Relaxed crystal structures

MoSn15Ge32Si16 (P-4), relaxed in r2SCAN:
{"group": "P-4", "cell": {"a": 11.659, "c": 11.554}, "sites": [["Mo", "1a", 0, 0, 0], ["Sn", "1c", 0.5, 0.5, 0], ["Sn", "2g", 0, 0.5, -0.0001], ["Sn", "4h", 0.2498, 0.2499, 0.5004], ["Sn", "4h", -0.0002, 0.2462, 0.2468], ["Sn", "4h", 0.4999, 0.2506, 0.2501], ["Si", "1b", 0, 0, 0.5], ["Si", "1d", 0.5, 0.5, 0.5], ["Si", "2g", 0, 0.5, 0.4982], ["Si", "4h", 0.2491, 0.2495, -0.0005], ["Si", "4h", 0.2502, 0.0002, 0.2499], ["Si", "4h", 0.2494, 0.4998, 0.2498], ["Ge", "4h", 0.1395, 0.1178, 0.1182], ["Ge", "4h", 0.6414, 0.1253, 0.1256], ["Ge", "4h", 0.1417, 0.6253, 0.125], ["Ge", "4h", 0.6425, 0.6252, 0.125], ["Ge", "4h", 0.1076, 0.1255, 0.625], ["Ge", "4h", 0.6102, 0.1246, 0.6267], ["Ge", "4h", 0.1088, 0.6245, 0.6244], ["Ge", "4h", 0.6077, 0.6253, 0.625]]}

MoSn15Ge31Si16As (P1), relaxed in r2SCAN:
{"group": "P1", "cell": {"a": 11.65, "b": 11.644, "c": 11.564, "alpha": 89.92, "beta": 89.96, "gamma": 89.96}, "sites": [["Mo", "1a", 0.0024, 0.0005, 0.0027], ["As", "1a", 0.1374, 0.1185, 0.1171], ["Sn", "1a", 0.5001, 0.4994, -0.0006], ["Sn", "1a", 0.0003, 0.5009, -0.0004], ["Sn", "1a", 0.501, -0.0003, -0.0002], ["Sn", "1a", 0.2505, 0.2497, 0.502], ["Sn", "1a", 0.7502, 0.75, 0.5006], ["Sn", "1a", 0.2501, 0.7505, 0.4988], ["Sn", "1a", 0.75, 0.2497, 0.4996], ["Sn", "1a", -0.0022, 0.2491, 0.2511], ["Sn", "1a", -0.001, 0.755, 0.245], ["Sn", "1a", 0.2449, -0.002, 0.7534], ["Sn", "1a", 0.7553, 0.001, 0.7546], ["Sn", "1a", 0.501, 0.2502, 0.2503], ["Sn", "1a", 0.4999, 0.7505, 0.2502], ["Sn", "1a", 0.2504, 0.5001, 0.7503], ["Sn", "1a", 0.7498, 0.4993, 0.7497], ["Si", "1a", 0.0002, -0.0002, 0.5005], ["Si", "1a", 0.5002, 0.5001, 0.5], ["Si", "1a", -0.0002, 0.5004, 0.498], ["Si", "1a", 0.5002, -0.0003, 0.5022], ["Si", "1a", 0.2503, 0.2505, -0.0015], ["Si", "1a", 0.7506, 0.7504, -0.0013], ["Si", "1a", 0.2489, 0.751, 0.0002], ["Si", "1a", 0.7512, 0.2477, 0.0003], ["Si", "1a", 0.2516, 0.0011, 0.2507], ["Si", "1a", 0.7496, -0.0023, 0.249], ["Si", "1a", 0.0008, 0.7504, 0.7503], ["Si", "1a", -0.0015, 0.2491, 0.7499], ["Si", "1a", 0.2497, 0.5002, 0.2494], ["Si", "1a", 0.7509, 0.5006, 0.2498], ["Si", "1a", 0.4995, 0.7503, 0.7499], ["Si", "1a", 0.5002, 0.2492, 0.7507], ["Ge", "1a", 0.6419, 0.1247, 0.1258], ["Ge", "1a", 0.1416, 0.6257, 0.1253], ["Ge", "1a", 0.642, 0.6255, 0.1246], ["Ge", "1a", 0.8611, 0.8839, 0.1142], ["Ge", "1a", 0.3579, 0.8755, 0.1243], ["Ge", "1a", 0.858, 0.3751, 0.1235], ["Ge", "1a", 0.3579, 0.3742, 0.1259], ["Ge", "1a", 0.1156, 0.8615, 0.8849], ["Ge", "1a", 0.1235, 0.3578, 0.8742], ["Ge", "1a", 0.6254, 0.858, 0.8738], ["Ge", "1a", 0.6259, 0.3566, 0.8752], ["Ge", "1a", 0.8861, 0.1377, 0.8859], ["Ge", "1a", 0.8745, 0.6415, 0.8736], ["Ge", "1a", 0.3741, 0.1396, 0.8744], ["Ge", "1a", 0.3745, 0.6425, 0.8752], ["Ge", "1a", 0.1076, 0.1252, 0.6253], ["Ge", "1a", 0.6103, 0.1238, 0.6273], ["Ge", "1a", 0.1084, 0.6249, 0.6241], ["Ge", "1a", 0.6078, 0.625, 0.6251], ["Ge", "1a", 0.892, 0.8744, 0.6252], ["Ge", "1a", 0.3897, 0.8754, 0.6264], ["Ge", "1a", 0.8916, 0.3751, 0.6238], ["Ge", "1a", 0.3926, 0.375, 0.6257], ["Ge", "1a", 0.1244, 0.8928, 0.3739], ["Ge", "1a", 0.1267, 0.3907, 0.3747], ["Ge", "1a", 0.6245, 0.8914, 0.3762], ["Ge", "1a", 0.6255, 0.3925, 0.3749], ["Ge", "1a", 0.8736, 0.1053, 0.375], ["Ge", "1a", 0.8757, 0.6108, 0.3728], ["Ge", "1a", 0.3762, 0.1096, 0.3765], ["Ge", "1a", 0.3749, 0.6078, 0.3746]]}

MoSn15Ge31Si16N (P1), relaxed in r2SCAN:
{"group": "P1", "cell": {"a": 11.686, "b": 11.525, "c": 11.422, "alpha": 89.74, "beta": 90.27, "gamma": 90.4}, "sites": [["Mo", "1a", 0.0494, 0.0413, 0.0407], ["N", "1a", 0.1964, 0.1051, 0.1054], ["Sn", "1a", 0.4992, 0.5, 0.0002], ["Sn", "1a", 0, 0.4957, 0.0021], ["Sn", "1a", 0.5061, -0.0037, -0.0033], ["Sn", "1a", 0.246, 0.2501, 0.4959], ["Sn", "1a", 0.7502, 0.7516, 0.5011], ["Sn", "1a", 0.2475, 0.7563, 0.4931], ["Sn", "1a", 0.7498, 0.2527, 0.5034], ["Sn", "1a", -0.01, 0.227, 0.2244], ["Sn", "1a", -0.0009, 0.7571, 0.2423], ["Sn", "1a", 0.244, -0.0037, 0.7549], ["Sn", "1a", 0.7601, 0.004, 0.756], ["Sn", "1a", 0.5045, 0.2522, 0.2518], ["Sn", "1a", 0.4979, 0.7483, 0.25], ["Sn", "1a", 0.248, 0.4935, 0.7557], ["Sn", "1a", 0.75, 0.5005, 0.7508], ["Si", "1a", 0.0008, 0.0026, 0.4956], ["Si", "1a", 0.4971, 0.5009, 0.501], ["Si", "1a", 0.0008, 0.4957, 0.496], ["Si", "1a", 0.4985, 0.0005, 0.4986], ["Si", "1a", 0.252, 0.2232, 0.0182], ["Si", "1a", 0.7602, 0.7585, 0.0013], ["Si", "1a", 0.245, 0.7532, -0.003], ["Si", "1a", 0.7509, 0.2488, -0.0018], ["Si", "1a", 0.2531, 0.0158, 0.2226], ["Si", "1a", 0.7519, -0.0025, 0.2476], ["Si", "1a", 0.0022, 0.7533, 0.7532], ["Si", "1a", -0.0003, 0.2437, 0.7575], ["Si", "1a", 0.2459, 0.4954, 0.2496], ["Si", "1a", 0.7491, 0.505, 0.2512], ["Si", "1a", 0.4998, 0.7498, 0.7498], ["Si", "1a", 0.4973, 0.2488, 0.75], ["Ge", "1a", 0.6424, 0.1254, 0.1259], ["Ge", "1a", 0.1415, 0.6253, 0.1252], ["Ge", "1a", 0.6445, 0.6314, 0.1236], ["Ge", "1a", 0.8778, 0.9011, 0.1088], ["Ge", "1a", 0.3609, 0.8733, 0.1206], ["Ge", "1a", 0.8514, 0.3772, 0.1268], ["Ge", "1a", 0.3567, 0.3704, 0.1275], ["Ge", "1a", 0.1062, 0.8732, 0.8941], ["Ge", "1a", 0.1275, 0.3437, 0.8885], ["Ge", "1a", 0.6312, 0.8566, 0.8716], ["Ge", "1a", 0.624, 0.357, 0.8743], ["Ge", "1a", 0.8925, 0.13, 0.9005], ["Ge", "1a", 0.8773, 0.6416, 0.876], ["Ge", "1a", 0.3759, 0.1368, 0.8758], ["Ge", "1a", 0.3722, 0.6431, 0.875], ["Ge", "1a", 0.1079, 0.1251, 0.626], ["Ge", "1a", 0.6098, 0.1242, 0.6285], ["Ge", "1a", 0.1097, 0.6249, 0.6247], ["Ge", "1a", 0.6077, 0.6254, 0.6252], ["Ge", "1a", 0.8949, 0.8766, 0.6243], ["Ge", "1a", 0.3893, 0.8756, 0.6262], ["Ge", "1a", 0.8943, 0.3742, 0.6305], ["Ge", "1a", 0.3883, 0.3736, 0.6245], ["Ge", "1a", 0.1269, 0.9054, 0.3601], ["Ge", "1a", 0.1143, 0.3779, 0.3607], ["Ge", "1a", 0.6242, 0.8912, 0.3738], ["Ge", "1a", 0.6259, 0.3963, 0.3783], ["Ge", "1a", 0.8689, 0.1095, 0.3772], ["Ge", "1a", 0.8771, 0.6129, 0.3744], ["Ge", "1a", 0.373, 0.1111, 0.3704], ["Ge", "1a", 0.3704, 0.6066, 0.3747]]}

TcSn15Ge31Si16O (P1), relaxed in r2SCAN:
{"group": "P1", "cell": {"a": 11.745, "b": 11.514, "c": 11.392, "alpha": 89.46, "beta": 90.14, "gamma": 90.26}, "sites": [["Tc", "1a", 0.0209, 0.0331, 0.0387], ["O", "1a", 0.217, 0.11, 0.1107], ["Sn", "1a", 0.4992, 0.5005, -0.0003], ["Sn", "1a", -0.0003, 0.4952, 0.0031], ["Sn", "1a", 0.507, -0.0042, -0.0038], ["Sn", "1a", 0.2461, 0.2502, 0.496], ["Sn", "1a", 0.7507, 0.7512, 0.5012], ["Sn", "1a", 0.247, 0.7571, 0.492], ["Sn", "1a", 0.7512, 0.2524, 0.5034], ["Sn", "1a", -0.0065, 0.223, 0.2178], ["Sn", "1a", 0.0026, 0.7588, 0.2419], ["Sn", "1a", 0.2445, -0.003, 0.7554], ["Sn", "1a", 0.7572, 0.0007, 0.7523], ["Sn", "1a", 0.5062, 0.2543, 0.2541], ["Sn", "1a", 0.4978, 0.748, 0.2507], ["Sn", "1a", 0.2474, 0.4918, 0.7568], ["Sn", "1a", 0.7504, 0.5, 0.7499], ["Si", "1a", 0.0006, 0.0039, 0.4948], ["Si", "1a", 0.4969, 0.5014, 0.5013], ["Si", "1a", 0.0014, 0.4952, 0.4956], ["Si", "1a", 0.499, 0.0002, 0.4997], ["Si", "1a", 0.2593, 0.2244, 0.0205], ["Si", "1a", 0.756, 0.7536, -0.0025], ["Si", "1a", 0.2457, 0.7536, -0.0031], ["Si", "1a", 0.748, 0.2511, 0.001], ["Si", "1a", 0.2608, 0.0176, 0.223], ["Si", "1a", 0.7497, -0.0001, 0.2496], ["Si", "1a", 0.0029, 0.7547, 0.7548], ["Si", "1a", 0.0024, 0.2423, 0.7597], ["Si", "1a", 0.2459, 0.4957, 0.2501], ["Si", "1a", 0.7502, 0.5053, 0.2515], ["Si", "1a", 0.4982, 0.7483, 0.7485], ["Si", "1a", 0.4978, 0.2492, 0.7494], ["Ge", "1a", 0.6402, 0.1256, 0.1261], ["Ge", "1a", 0.1417, 0.6248, 0.1238], ["Ge", "1a", 0.643, 0.6296, 0.1245], ["Ge", "1a", 0.8669, 0.8935, 0.1102], ["Ge", "1a", 0.362, 0.8726, 0.1194], ["Ge", "1a", 0.8523, 0.3761, 0.1287], ["Ge", "1a", 0.3588, 0.372, 0.1291], ["Ge", "1a", 0.107, 0.8756, 0.8972], ["Ge", "1a", 0.1275, 0.341, 0.8934], ["Ge", "1a", 0.6286, 0.8549, 0.8696], ["Ge", "1a", 0.6231, 0.3574, 0.8734], ["Ge", "1a", 0.8831, 0.1307, 0.8965], ["Ge", "1a", 0.8777, 0.6403, 0.8748], ["Ge", "1a", 0.3772, 0.1365, 0.8753], ["Ge", "1a", 0.3707, 0.6422, 0.8742], ["Ge", "1a", 0.1078, 0.1242, 0.626], ["Ge", "1a", 0.6093, 0.125, 0.6272], ["Ge", "1a", 0.1095, 0.625, 0.6252], ["Ge", "1a", 0.6075, 0.6249, 0.6248], ["Ge", "1a", 0.8958, 0.8759, 0.6231], ["Ge", "1a", 0.3879, 0.875, 0.6256], ["Ge", "1a", 0.8947, 0.3727, 0.6312], ["Ge", "1a", 0.3878, 0.3735, 0.6242], ["Ge", "1a", 0.1275, 0.9102, 0.3575], ["Ge", "1a", 0.114, 0.3765, 0.3591], ["Ge", "1a", 0.6232, 0.8902, 0.3744], ["Ge", "1a", 0.6273, 0.3976, 0.3798], ["Ge", "1a", 0.8704, 0.1114, 0.3749], ["Ge", "1a", 0.8774, 0.6136, 0.3738], ["Ge", "1a", 0.3754, 0.112, 0.372], ["Ge", "1a", 0.3697, 0.6065, 0.3749]]}

TcSn15Ge31Si16O (P1), relaxed in HSEsol:
{"group": "P1", "cell": {"a": 11.671, "b": 11.435, "c": 11.311, "alpha": 89.38, "beta": 89.94, "gamma": 90.05}, "sites": [["Tc", "1a", 0.0168, 0.0251, 0.0325], ["O", "1a", 0.2252, 0.111, 0.1126], ["Sn", "1a", 0.4992, 0.5002, -0.0005], ["Sn", "1a", -0.0004, 0.4948, 0.0039], ["Sn", "1a", 0.5064, -0.0042, -0.0039], ["Sn", "1a", 0.2464, 0.2509, 0.4965], ["Sn", "1a", 0.7502, 0.7509, 0.5007], ["Sn", "1a", 0.2471, 0.7575, 0.4923], ["Sn", "1a", 0.7523, 0.2519, 0.5019], ["Sn", "1a", -0.0008, 0.2212, 0.2154], ["Sn", "1a", 0.0035, 0.7604, 0.2419], ["Sn", "1a", 0.2435, -0.0004, 0.7567], ["Sn", "1a", 0.7571, -0.0001, 0.7515], ["Sn", "1a", 0.5058, 0.2552, 0.2552], ["Sn", "1a", 0.4987, 0.7469, 0.2496], ["Sn", "1a", 0.247, 0.4919, 0.757], ["Sn", "1a", 0.7498, 0.4992, 0.7493], ["Si", "1a", 0.0008, 0.0045, 0.4944], ["Si", "1a", 0.4969, 0.5019, 0.5017], ["Si", "1a", 0.0016, 0.4952, 0.4944], ["Si", "1a", 0.4991, 0.0002, 0.5008], ["Si", "1a", 0.2598, 0.2258, 0.0215], ["Si", "1a", 0.7549, 0.7514, -0.0038], ["Si", "1a", 0.2454, 0.7539, -0.0014], ["Si", "1a", 0.7477, 0.2506, 0.002], ["Si", "1a", 0.2625, 0.0181, 0.2254], ["Si", "1a", 0.7489, 0.0003, 0.2497], ["Si", "1a", 0.0013, 0.7522, 0.7519], ["Si", "1a", 0.0025, 0.2433, 0.7599], ["Si", "1a", 0.2463, 0.4963, 0.2507], ["Si", "1a", 0.7513, 0.5041, 0.2519], ["Si", "1a", 0.4976, 0.7486, 0.7488], ["Si", "1a", 0.4984, 0.2487, 0.7482], ["Ge", "1a", 0.6385, 0.1254, 0.1263], ["Ge", "1a", 0.1406, 0.6245, 0.1243], ["Ge", "1a", 0.6425, 0.6272, 0.124], ["Ge", "1a", 0.8642, 0.8905, 0.1102], ["Ge", "1a", 0.3624, 0.8729, 0.1202], ["Ge", "1a", 0.8543, 0.3739, 0.1295], ["Ge", "1a", 0.3599, 0.3731, 0.129], ["Ge", "1a", 0.1049, 0.8722, 0.8934], ["Ge", "1a", 0.1277, 0.3416, 0.8941], ["Ge", "1a", 0.6283, 0.8553, 0.8693], ["Ge", "1a", 0.6231, 0.357, 0.8728], ["Ge", "1a", 0.8821, 0.1304, 0.8936], ["Ge", "1a", 0.8773, 0.6378, 0.874], ["Ge", "1a", 0.3773, 0.1371, 0.8759], ["Ge", "1a", 0.3699, 0.6415, 0.8742], ["Ge", "1a", 0.1076, 0.125, 0.6256], ["Ge", "1a", 0.6105, 0.1247, 0.6261], ["Ge", "1a", 0.111, 0.6238, 0.6236], ["Ge", "1a", 0.6076, 0.6251, 0.6251], ["Ge", "1a", 0.8948, 0.8756, 0.6214], ["Ge", "1a", 0.3863, 0.8757, 0.6262], ["Ge", "1a", 0.8937, 0.373, 0.6297], ["Ge", "1a", 0.3872, 0.3738, 0.6245], ["Ge", "1a", 0.1283, 0.9106, 0.3575], ["Ge", "1a", 0.1142, 0.3762, 0.3588], ["Ge", "1a", 0.6223, 0.8888, 0.3743], ["Ge", "1a", 0.6274, 0.3972, 0.3803], ["Ge", "1a", 0.8719, 0.1122, 0.3722], ["Ge", "1a", 0.8777, 0.6142, 0.3735], ["Ge", "1a", 0.3765, 0.1126, 0.3738], ["Ge", "1a", 0.37, 0.6079, 0.3749]]}

TcSn15Ge32Si16 (P-4), relaxed in r2SCAN:
{"group": "P-4", "cell": {"a": 11.64, "c": 11.552}, "sites": [["Tc", "1a", 0, 0, 0], ["Sn", "1c", 0.5, 0.5, 0], ["Sn", "2g", 0, 0.5, -0.0001], ["Sn", "4h", 0.2501, 0.25, 0.5007], ["Sn", "4h", 0.0001, 0.2454, 0.2464], ["Sn", "4h", 0.4997, 0.2503, 0.2502], ["Si", "1b", 0, 0, 0.5], ["Si", "1d", 0.5, 0.5, 0.5], ["Si", "2g", 0, 0.5, 0.4985], ["Si", "4h", 0.2481, 0.2485, -0.0017], ["Si", "4h", 0.2489, 0.0004, 0.249], ["Si", "4h", 0.2495, 0.4994, 0.2496], ["Ge", "4h", 0.1357, 0.1146, 0.1138], ["Ge", "4h", 0.6414, 0.125, 0.126], ["Ge", "4h", 0.1414, 0.6253, 0.1255], ["Ge", "4h", 0.6432, 0.6265, 0.1248], ["Ge", "4h", 0.1076, 0.1255, 0.625], ["Ge", "4h", 0.6104, 0.1248, 0.6267], ["Ge", "4h", 0.1087, 0.6253, 0.6247], ["Ge", "4h", 0.6075, 0.6252, 0.6254]]}

TcSn15Ge31Si16S (P1), relaxed in r2SCAN:
{"group": "P1", "cell": {"a": 11.775, "b": 11.572, "c": 11.451, "alpha": 89.99, "beta": 90.16, "gamma": 90.31}, "sites": [["Tc", "1a", 0.0152, 0.0339, 0.037], ["S", "1a", 0.2046, 0.0922, 0.0916], ["Sn", "1a", 0.5022, 0.5044, -0.002], ["Sn", "1a", -0.0024, 0.4992, 0.0033], ["Sn", "1a", 0.5031, -0.0012, -0.0006], ["Sn", "1a", 0.2449, 0.2503, 0.4962], ["Sn", "1a", 0.7515, 0.7504, 0.5018], ["Sn", "1a", 0.2498, 0.7519, 0.4982], ["Sn", "1a", 0.752, 0.2516, 0.5006], ["Sn", "1a", -0.013, 0.2208, 0.2162], ["Sn", "1a", 0.0005, 0.7575, 0.2425], ["Sn", "1a", 0.2438, -0.0025, 0.7572], ["Sn", "1a", 0.7572, 0.001, 0.7553], ["Sn", "1a", 0.5037, 0.2518, 0.2518], ["Sn", "1a", 0.5018, 0.7426, 0.2518], ["Sn", "1a", 0.2502, 0.4977, 0.7517], ["Sn", "1a", 0.751, 0.5007, 0.749], ["Si", "1a", -0.001, 0.0025, 0.4994], ["Si", "1a", 0.4982, 0.5003, 0.5006], ["Si", "1a", 0.0023, 0.493, 0.4928], ["Si", "1a", 0.5022, -0.0014, 0.5036], ["Si", "1a", 0.2656, 0.2522, -0.0032], ["Si", "1a", 0.7551, 0.7549, -0.0016], ["Si", "1a", 0.2454, 0.7548, -0.0018], ["Si", "1a", 0.746, 0.2527, -0.0007], ["Si", "1a", 0.2669, -0.006, 0.2512], ["Si", "1a", 0.7479, -0.002, 0.2508], ["Si", "1a", 0.0037, 0.7531, 0.7543], ["Si", "1a", 0.0008, 0.2444, 0.7572], ["Si", "1a", 0.2453, 0.4963, 0.2498], ["Si", "1a", 0.7503, 0.5035, 0.2513], ["Si", "1a", 0.4995, 0.7499, 0.7499], ["Si", "1a", 0.5018, 0.2499, 0.7444], ["Ge", "1a", 0.6417, 0.1257, 0.1263], ["Ge", "1a", 0.142, 0.626, 0.1244], ["Ge", "1a", 0.6467, 0.6284, 0.1243], ["Ge", "1a", 0.8651, 0.893, 0.1121], ["Ge", "1a", 0.3662, 0.8669, 0.1239], ["Ge", "1a", 0.8517, 0.3767, 0.1266], ["Ge", "1a", 0.3634, 0.3789, 0.1282], ["Ge", "1a", 0.106, 0.8748, 0.8966], ["Ge", "1a", 0.1247, 0.3548, 0.882], ["Ge", "1a", 0.627, 0.8579, 0.8732], ["Ge", "1a", 0.6232, 0.3592, 0.8715], ["Ge", "1a", 0.8819, 0.1346, 0.8953], ["Ge", "1a", 0.8765, 0.6423, 0.8744], ["Ge", "1a", 0.3812, 0.14, 0.8691], ["Ge", "1a", 0.372, 0.6448, 0.8751], ["Ge", "1a", 0.1084, 0.1245, 0.6271], ["Ge", "1a", 0.6142, 0.1244, 0.6265], ["Ge", "1a", 0.1086, 0.6231, 0.6236], ["Ge", "1a", 0.6078, 0.6253, 0.6251], ["Ge", "1a", 0.8947, 0.8749, 0.6265], ["Ge", "1a", 0.389, 0.876, 0.6286], ["Ge", "1a", 0.8941, 0.3733, 0.6283], ["Ge", "1a", 0.3891, 0.3736, 0.6225], ["Ge", "1a", 0.125, 0.8981, 0.3712], ["Ge", "1a", 0.1144, 0.3732, 0.3553], ["Ge", "1a", 0.6235, 0.8882, 0.3759], ["Ge", "1a", 0.6264, 0.3952, 0.3777], ["Ge", "1a", 0.8709, 0.1078, 0.3757], ["Ge", "1a", 0.8773, 0.6118, 0.3739], ["Ge", "1a", 0.3798, 0.1116, 0.3797], ["Ge", "1a", 0.371, 0.6048, 0.3755]]}
